Relaxed structures: amorphous Y52Sc39Ta9 oxide

A learned potential made each cell by melting and quenching, and DFT then relaxed it at 0 K.

A cell of the glass, with its volume free (O60Sc15Ta3Y20), relaxed in r2SCAN+rVV10:
98
Lattice="10.86 0 0 0 10.86 0 0 0 10.86" pbc="T T T"
O 0.282 0.752 0.042
O 1.965 3.564 0.123
O 7.957 5.76 0.484
O 5.352 7.992 0.643
O 8.697 1.46 0.697
O 10.144 3.63 0.724
O 0.17 6.449 0.746
O 0.165 9.102 0.657
Y 2.076 10.419 0.678
O 7.023 3.433 0.824
Ta 6.8 1.49 1.004
O 6.794 10.385 1.024
Sc 9.434 10.396 1.012
O 4.849 1.874 1.34
Sc 0.759 4.771 1.599
O 5.311 5.561 1.679
Sc 3.71 6.897 1.733
Sc 4.193 3.867 1.832
O 2.464 8.476 1.771
O 8.697 8.559 1.778
Sc 7.194 4.938 2.177
Sc 9.603 2.356 2.341
Y 6.482 8.605 2.349
O 2.675 5.169 2.434
Y 10.851 7.894 2.552
O 2.461 0.384 2.738
O 9.852 0.424 2.946
O 7.099 1.556 2.942
O 0.646 2.888 3.112
O 8.6 3.883 3.331
O 0.14 5.723 3.365
Y 4.894 1.248 3.474
O 5.731 3.867 3.468
O 7.203 6.597 3.53
O 4.333 7.34 3.621
O 3.301 2.828 3.667
O 5.338 9.969 3.798
Y 3.173 9.233 3.918
Ta 1.772 1.625 4.066
O 1.048 9 4.209
O 9.549 7.78 4.448
Sc 5.43 5.739 4.45
Y 1.847 4.859 4.566
Sc 7.237 2.95 4.672
Y 9.223 5.473 4.749
Y 9.468 0.046 5.122
O 3.297 0.649 5.139
Sc 7.59 7.859 5.145
O 0.629 0.839 5.447
O 5.874 1.714 5.621
O 3.88 5.046 5.568
O 7.651 9.734 5.647
O 8.76 2.076 5.745
O 1.83 2.96 5.719
O 7.075 4.704 5.723
Sc 0.248 8.093 5.691
O 1.487 6.579 6.021
O 5.851 7.184 5.985
O 10.513 4.629 6.193
Y 5.389 10.391 6.21
Y 3.949 2.79 6.268
O 3.515 9.062 6.287
O 8.518 6.982 6.671
Y 3.666 6.9 6.833
Y 10.737 2.56 6.926
O 10.831 9.448 7.031
Y 2.186 10.683 7.148
Sc 6.854 5.935 7.45
O 9.275 0.347 7.637
O 4.086 0.908 7.664
Sc 0.386 5.765 7.716
Y 7.655 1.601 7.932
Y 8.433 9.022 7.86
O 6.593 10.297 8.023
O 3.555 3.509 8.262
O 1.01 1.343 8.398
O 4.947 6.107 8.359
O 2.206 6.279 8.474
O 0.933 4.137 8.741
O 9.38 2.762 8.921
O 7.208 4.595 8.903
O 10.426 7.136 8.926
Sc 10.742 10.58 9.064
O 7.209 7.641 9.219
O 1.683 9.604 9.206
Ta 2.803 4.676 9.555
Y 4.278 1.843 9.713
O 6.412 1.418 9.873
O 9.013 9.708 9.906
Y 5.849 9.652 10.025
Sc 0.316 2.597 10.062
Y 1.421 7.633 10.15
Sc 8.412 3.946 10.33
Y 5.817 5.966 10.326
O 3.969 10.677 10.468
O 4.424 4.023 10.555
O 3.127 6.248 10.739
Y 9.068 7.492 10.651

A cell of the glass, with its volume free (O61Sc15Ta4Y19), relaxed in r2SCAN+rVV10:
99
Lattice="11.0257 0 0 0 11.0257 0 0 0 11.0257" pbc="T T T"
O 8.496 2.313 0.044
Ta 2.131 4.133 0.018
Y 4.069 1.737 0.135
Y 10.724 1.896 0.172
Y 5.782 5.548 0.541
Y 8.909 6.437 0.476
O 3.969 7.145 0.628
Sc 10.334 9.866 0.564
Sc 7.289 0.622 0.718
O 4.026 3.936 0.737
O 1.858 2.383 0.863
Y 1.712 7.266 0.856
Y 4.608 9.315 1.023
O 3.432 0.043 1.369
O 7.722 4.731 1.377
O 6.528 9.984 1.421
O 10.735 6.652 1.67
O 2.088 5.134 1.79
O 10.818 0.513 1.905
O 5.628 2.043 1.932
O 10.495 3.611 1.89
O 0.877 9.064 1.86
Sc 8.597 3.115 1.991
O 7.219 7.127 1.997
O 8.198 1.078 2.528
O 9.339 9.185 2.519
Y 1.867 0.766 2.703
Sc 4.394 3.393 2.837
O 5.277 5.195 2.821
Sc 0.364 5.09 2.942
Ta 10.824 8.055 3.164
O 4.647 8.535 3.229
Y 7.067 8.878 3.232
Y 3.697 6.604 3.252
O 1.512 7.063 3.496
Y 7.383 5.55 3.555
Sc 6.62 1.538 3.663
O 2.824 2.522 3.792
Y 9.648 0.105 3.867
O 7.958 3.433 3.949
O 9.825 6.581 4.019
O 5.875 10.802 4.272
O 5.399 2.832 4.608
O 2.879 0.081 4.72
O 0.413 0.982 4.663
O 1.032 4.639 4.742
O 7.256 7.267 4.826
O 10.835 9.119 4.8
Sc 4.148 9.583 4.976
O 8.251 9.719 5.195
Sc 1.276 2.81 5.336
O 3.954 6.167 5.342
O 7.69 1.217 5.536
Sc 4.045 1.671 5.503
O 2.49 8.648 5.561
Sc 1.283 10.229 5.832
Y 1.732 6.547 5.93
Y 9.16 7.732 5.932
Sc 7.276 3.254 6.021
Sc 5.671 6.895 6.122
O 6.732 5.142 6.249
O 5.71 8.911 6.151
Ta 6.797 10.607 6.159
O 4.908 0.228 6.607
O 3.001 2.906 6.669
O 10.625 6.201 7.014
O 0.418 3.031 7.103
O 1.458 0.498 7.407
O 5.883 2.652 7.39
O 8.523 3.63 7.724
O 0.526 9.164 7.726
Y 4.545 4.293 7.825
O 8.121 7.785 7.794
O 2.293 6.512 7.965
O 7.06 10.68 8.042
Sc 10.37 4.327 8.105
O 5.247 6.419 8.052
O 3.341 9.53 8.139
Sc 1.87 2.309 8.318
Y 7.517 5.759 8.47
Sc 4.878 10.815 8.65
Y 0.189 7.221 8.92
Ta 1.671 10.231 8.894
Y 3.772 7.642 9.111
Y 7.224 2.464 9.168
O 3.085 0.732 9.384
O 3.182 3.564 9.449
O 9.566 5.575 9.522
O 6.155 4.286 9.618
Y 7.627 8.998 9.595
O 0.613 3.302 9.752
O 5.317 9.234 9.867
O 1.828 8.586 10.078
O 0.461 0.006 10.2
O 5.876 1.012 10.183
O 7.09 6.909 10.308
O 1.391 5.769 10.357
O 9.845 8.232 10.474
O 8.669 10.635 10.764

A cell of the glass, with its volume free (O60Sc15Ta3Y20), relaxed in r2SCAN+rVV10:
98
Lattice="10.797 0 0 0 10.797 0 0 0 10.797" pbc="T T T"
O 0.248 1.824 0.134
O 0.831 5.054 0.076
O 6.052 10.453 0.336
Y 2.008 3.197 0.447
Sc 4.562 8.784 0.478
O 3.339 7.206 0.598
Y 8.38 4.426 0.799
Y 1.128 7.054 0.776
O 4.057 2.532 0.931
O 3.27 10.416 0.96
Y 7.878 7.98 1.108
O 7.094 2.773 1.159
Sc 7.654 0.864 1.572
O 0.753 10.105 1.723
O 10.073 7.832 1.805
O 4.97 5.298 1.891
O 7.962 6.085 2.128
O 5.451 8.09 2.154
O 10.011 4.149 2.331
O 1.712 1.741 2.388
Y 5.323 3.074 2.591
Sc 3.686 6.866 2.617
O 7.849 9.561 2.673
Ta 2.339 10.724 2.704
O 9.273 1.085 2.844
O 1.769 6.123 2.786
O 6.464 1.142 3.157
Sc 10.604 2.553 3.264
Y 10.081 6.185 3.325
O 3.009 8.85 3.336
Y 10.025 9.716 3.282
Y 6.41 6.26 3.635
Y 5.572 9.869 3.588
O 3.882 0.582 3.676
O 3.891 3.346 4.296
O 6.565 4.114 4.251
O 4.249 6.157 4.432
O 0.187 8.047 4.529
O 1.313 10.68 4.454
O 1.274 3.019 4.674
Y 2.341 5.011 4.732
Y 7.85 1.351 4.918
O 8.476 6.655 4.863
O 6.037 8.078 4.854
Sc 2.777 1.739 4.992
O 9.449 2.855 5.018
Sc 2.008 8.781 5.175
O 0.106 5.155 5.305
O 9.289 10.454 5.466
O 6.379 10.589 5.572
Y 8.209 4.585 5.752
Sc 5.197 3.726 5.859
Y 7.788 8.792 5.896
O 2.302 6.927 6.257
O 4.195 1.779 6.445
Sc 0.183 3.209 6.399
Y 4.731 7.149 6.385
O 3.709 9.372 6.448
Y 10.664 6.957 6.457
O 6.936 2.807 6.601
O 6.269 5.545 6.682
Sc 0.052 0.16 6.778
O 1.542 1.559 6.793
O 3.397 4.329 6.767
Sc 5.052 0.08 7.026
O 0.874 9.155 7.053
O 9.713 1.857 7.548
O 9.2 5.266 7.546
O 9.011 8 7.502
O 6.393 8.39 7.721
Sc 3.049 2.564 8.101
O 0.995 3.92 8.139
Sc 2.452 5.449 8.146
O 6.814 0.233 8.196
Y 2.652 8.582 8.325
Y 7.479 6.435 8.509
O 0.81 6.754 8.573
O 3.913 6.792 8.562
Y 6.966 2.653 8.794
O 4.938 1.998 8.881
O 10.696 10.747 9.034
Sc 10.433 5.117 9.216
Y 10.164 8.544 9.193
O 4.48 9.791 9.225
Ta 6.561 9.564 9.313
Ta 9.837 1.688 9.488
O 3.253 4.219 9.573
O 2.515 1.377 9.739
O 9.205 3.523 9.702
O 6.665 4.733 9.71
O 9.122 6.521 10.14
O 1.4 8.853 10.132
O 8.281 9.224 10.055
O 8.267 1.114 10.219
O 6.111 7.69 10.307
Sc 4.392 1.017 10.534
Y 4.773 5.569 10.469
Sc 1.324 10.785 10.673

A cell of the glass, with its volume free (O61Sc14Ta4Y20), relaxed in r2SCAN+rVV10:
99
Lattice="11.0118 0 0 0 11.0118 0 0 0 11.0118" pbc="T T T"
O 6.025 3.31 0.036
Sc 9.515 0.205 0.098
O 7.914 9.793 0.121
Y 0.874 2.785 0.551
Sc 6.004 10.241 0.724
Y 7.637 6.966 0.825
Sc 2.121 5.539 0.858
O 4.311 8.942 0.854
Y 2.796 10.513 1.04
Y 7.837 2.674 1.217
Sc 10.887 8.259 1.243
O 4.636 0.685 1.434
Sc 5.356 4.758 1.373
O 3.914 6.244 1.429
O 10.004 2.293 1.624
O 1.828 1.278 1.841
O 7.358 4.933 1.795
O 10.33 10.183 1.889
O 7.265 0.518 2.02
O 1.178 6.978 1.955
O 6.498 8.421 2.026
O 9.243 7.668 2.057
O 1.667 4.193 2.333
O 5.304 3.122 2.723
Y 8.283 9.573 2.69
Y 4.456 7.803 3.034
Sc 5.715 1.166 3.18
O 2.593 9.774 3.179
Y 2.978 2.628 3.265
Y 0.631 10.9 3.526
Sc 10.233 2.609 3.586
O 8.21 2.916 3.601
O 5.407 5.829 3.678
Y 1.169 5.838 3.773
Sc 6.969 4.545 3.86
O 4.05 1.077 4.347
O 1.136 1.887 4.273
O 5.25 9.6 4.382
O 10.768 4.288 4.533
O 2.928 6.8 4.598
O 9.76 0.941 4.721
O 8.243 5.804 4.815
O 8.28 9.611 4.85
O 6.604 0.791 5.032
Sc 3.334 10.326 5.04
O 0.86 9.742 5.347
Sc 8.127 2.006 5.519
O 3.252 3.514 5.485
O 6.222 3.609 5.546
O 0.006 6.651 5.464
Y 4.539 5.274 5.663
Ta 9.645 5.273 5.817
Ta 6.621 9.762 5.769
Y 4.969 1.961 6.331
Y 1.668 7.799 6.315
O 6.11 7.969 6.259
Y 1.523 2.239 6.359
O 9.128 3.547 6.533
Y 9.923 10.368 6.521
O 3.557 9.01 6.576
O 3.109 0.747 6.804
O 5.822 10.809 7.214
O 8.406 1.003 7.283
O 3.207 6.167 7.303
O 8.07 9.224 7.34
O 0.204 0.89 7.455
O 9.238 6.155 7.522
Sc 4.633 7.579 7.625
O 5.96 5.887 7.668
O 0.689 3.619 7.842
Sc 7.452 7.383 7.925
O 0.957 9.134 8.077
O 0.686 6.496 8.337
O 4.913 2.953 8.416
Y 3.979 10.447 8.4
Y 9.735 2.349 8.499
Y 2.219 4.764 8.768
Y 7.498 10.68 8.956
O 5.879 8.27 9.095
Sc 0.776 10.996 9.137
Y 6.528 4.407 9.158
O 3.287 8.497 9.172
Ta 10.015 5.799 9.347
O 9.814 10.422 9.289
O 8.868 4.224 9.452
Ta 1.39 7.974 9.516
O 8.382 6.761 9.765
O 5.52 0.094 9.944
O 2.706 0.518 9.891
O 11.007 1.461 10.197
O 2.576 6.5 10.176
O 8.256 1.528 10.279
Y 4.395 2.028 10.417
O 0.355 4.787 10.459
O 10.743 7.317 10.475
Sc 4.448 7.421 10.628
O 5.845 5.942 10.707
O 2.903 3.736 10.804
O 1.173 9.368 10.853

A cell of the glass, with its volume free (O60Sc15Ta3Y20), relaxed in r2SCAN+rVV10:
98
Lattice="10.9311 0 0 0 10.9311 0 0 0 10.9311" pbc="T T T"
O 3.964 0.018 0.133
O 9.32 3.706 0.058
O 1.201 3.31 0.168
Sc 8.321 7.157 0.202
O 1.642 8.117 0.155
Y 5.674 9.339 0.163
Ta 7.449 3.89 0.271
Y 10.612 1.684 0.445
Sc 8.584 10.214 0.735
O 10.412 6.452 0.783
O 6.76 0.15 0.857
Sc 5.197 1.432 0.865
O 7.264 5.576 1.223
O 2.35 5.69 1.199
Sc 3.036 3.776 1.341
O 7.689 8.539 1.59
O 10.143 10.841 1.591
O 6.939 3.023 1.928
Sc 0.991 7.444 2.021
Y 10.696 4.478 2.078
Y 4.514 6.938 2.078
O 4.926 9.13 2.377
O 4.082 2.087 2.522
O 10.291 2.254 2.602
O 4.389 4.856 2.716
O 1.81 3.473 3
O 1.998 0.437 3.111
O 0.415 9.023 3.095
O 2.757 7.443 3.198
Sc 0.05 0.257 3.301
Y 6.65 4.845 3.33
O 8.948 4.532 3.504
O 0.391 6.067 3.521
Y 8.345 2.273 3.632
Y 6.808 9.072 3.628
O 6.066 6.848 3.848
Y 3.232 9.522 3.821
O 7.82 0.177 3.878
Ta 2.821 2.021 3.943
Y 2.468 5.344 4.099
Sc 10.639 8.696 4.904
O 6.773 3.38 5.023
O 3.643 0.644 5.182
O 3.548 3.413 5.151
O 4.878 8.847 5.156
O 8.527 8.809 5.231
O 10.551 10.611 5.216
O 1.226 1.841 5.296
Y 9.943 5.508 5.287
O 9.33 2.036 5.642
O 1.828 9.185 5.639
O 0.87 4.361 5.782
Sc 5.321 6.889 5.753
Sc 8.524 10.819 5.779
O 3.233 6.308 5.964
Y 5.269 2.095 6.092
O 7.961 6.048 6.11
Sc 1.637 0.105 6.395
O 10.613 7.293 6.363
O 6.492 0.288 6.528
Ta 10.904 2.693 6.563
Sc 7.362 4.292 6.813
O 5.488 5.128 7.113
Y 2.924 4.446 7.188
Y 1.787 7.625 7.173
O 6.178 7.912 7.239
Y 4.838 9.798 7.196
O 9.577 4.04 7.314
Y 8.411 7.855 7.447
O 0.155 1.036 7.561
O 8.753 10.147 7.738
O 6.637 2.682 7.785
O 3.938 2.629 7.857
O 2.89 0.026 7.963
O 1.143 3.329 8.172
O 3.535 8.127 8.468
O 0.704 9.026 8.555
Y 7.253 0.755 8.736
O 1.215 6.199 8.92
Y 5.454 6.714 8.944
Sc 10.336 10.536 8.963
Sc 5.249 3.543 9.109
O 5.725 10.303 9.095
O 3.797 5.116 9.21
O 9.356 6.519 9.164
Y 10.582 4.674 9.25
Y 2.435 1.958 9.424
O 6.728 4.891 9.701
Sc 10.907 7.663 9.946
O 7.008 7.875 9.895
Y 2.569 9.743 9.861
O 9.071 0.768 10.095
O 1.014 0.43 10.152
Sc 2.728 6.44 10.315
O 6.52 2.401 10.362
O 9.517 8.992 10.357
O 4.031 2.861 10.752
O 4.446 7.389 10.895

A cell of the glass, with its volume free (O60Sc15Ta3Y20), relaxed in r2SCAN+rVV10:
98
Lattice="11.0046 0 0 0 11.0046 0 0 0 11.0046" pbc="T T T"
Y 8.883 7.059 0.08
Sc 10.891 4.692 0.209
Sc 1.913 7.494 0.211
Y 5.315 8.561 0.236
Y 2.765 0.244 0.367
O 0.034 7.261 1.07
O 9.955 10.978 1.141
O 7.213 0.565 1.212
O 1.166 1.572 1.157
O 1.662 9.43 1.153
O 9.627 2.605 1.288
O 6.76 3.558 1.324
O 8.641 8.747 1.446
O 3.886 4.144 1.524
O 9.291 5.386 1.482
O 4.24 10.091 1.548
Sc 10.744 9.163 1.711
O 0.909 4.535 1.977
O 2.842 7 2.133
O 5.992 8.212 2.474
Sc 8.214 4.118 2.566
Sc 8.68 0.917 2.682
Sc 2.594 5.185 2.87
Y 5.776 10.82 2.917
Y 0.559 2.54 2.991
O 4.429 1.481 3.103
Y 5.43 3.332 3.12
Y 2.959 9.134 3.109
Y 10.637 6.203 3.165
Y 8.021 8.387 3.596
O 10.553 8.635 3.591
O 7.735 2.44 3.699
O 6.756 5.201 3.667
Sc 5.305 6.771 3.689
O 7.854 10.487 3.769
O 10.202 1.126 4.08
O 10.256 3.977 4.158
O 2.117 3.068 4.332
O 4.179 4.962 4.278
O 1.759 10.622 4.282
O 1.392 5.829 4.388
O 8.974 6.595 4.471
O 3.729 7.688 4.626
O 4.519 10.207 4.602
Y 3.319 1.058 5.077
O 6.441 7.563 5.162
Y 10.799 10.224 5.213
Sc 9.241 2.528 5.321
O 4.959 2.623 5.671
Sc 0.845 4.248 5.671
Sc 7.621 5.847 5.655
Y 1.95 7.243 5.922
Sc 4.923 8.776 6.04
Ta 4.075 4.34 6.102
O 8.249 4.021 6.26
O 0.621 8.731 6.622
O 8.392 1.354 6.779
O 10.805 2.987 6.811
O 2.559 3.433 6.863
O 5.753 4.769 6.879
O 0.204 5.786 6.92
O 3.27 5.875 6.969
O 9.068 9.444 6.991
O 0.247 0.341 7.219
Y 6.685 2.629 7.208
O 3.27 8.623 7.182
O 5.944 10.11 7.17
O 3.131 0.634 7.424
O 8.251 6.505 7.63
Sc 9.406 0.14 7.926
O 5.463 7.435 7.985
Y 10.382 7.582 8.037
Y 9.628 4.421 8.056
Y 1.462 2.071 8.161
Y 7.288 8.669 8.203
Y 1.827 9.904 8.194
Sc 4.905 0.024 8.563
Sc 3.566 7.155 8.576
Y 6.454 5.629 8.904
O 5.84 1.711 9.032
O 7.701 3.764 9.038
O 1.456 7.898 9.202
O 4.513 4.803 9.494
O 10.087 5.829 9.722
O 9.192 8.873 9.654
O 0.868 0.409 9.831
O 10.884 3.051 9.831
O 3.599 10.097 9.759
O 8.986 0.892 9.89
O 6.527 9.937 9.926
O 2.909 2.431 10.144
O 6.868 7.13 10.396
O 3.806 7.272 10.549
Y 7.216 2.276 10.645
O 1.817 5.248 10.557
Ta 3.316 4.151 10.72
Ta 10.664 1.435 10.974
Sc 8.258 10.207 10.988
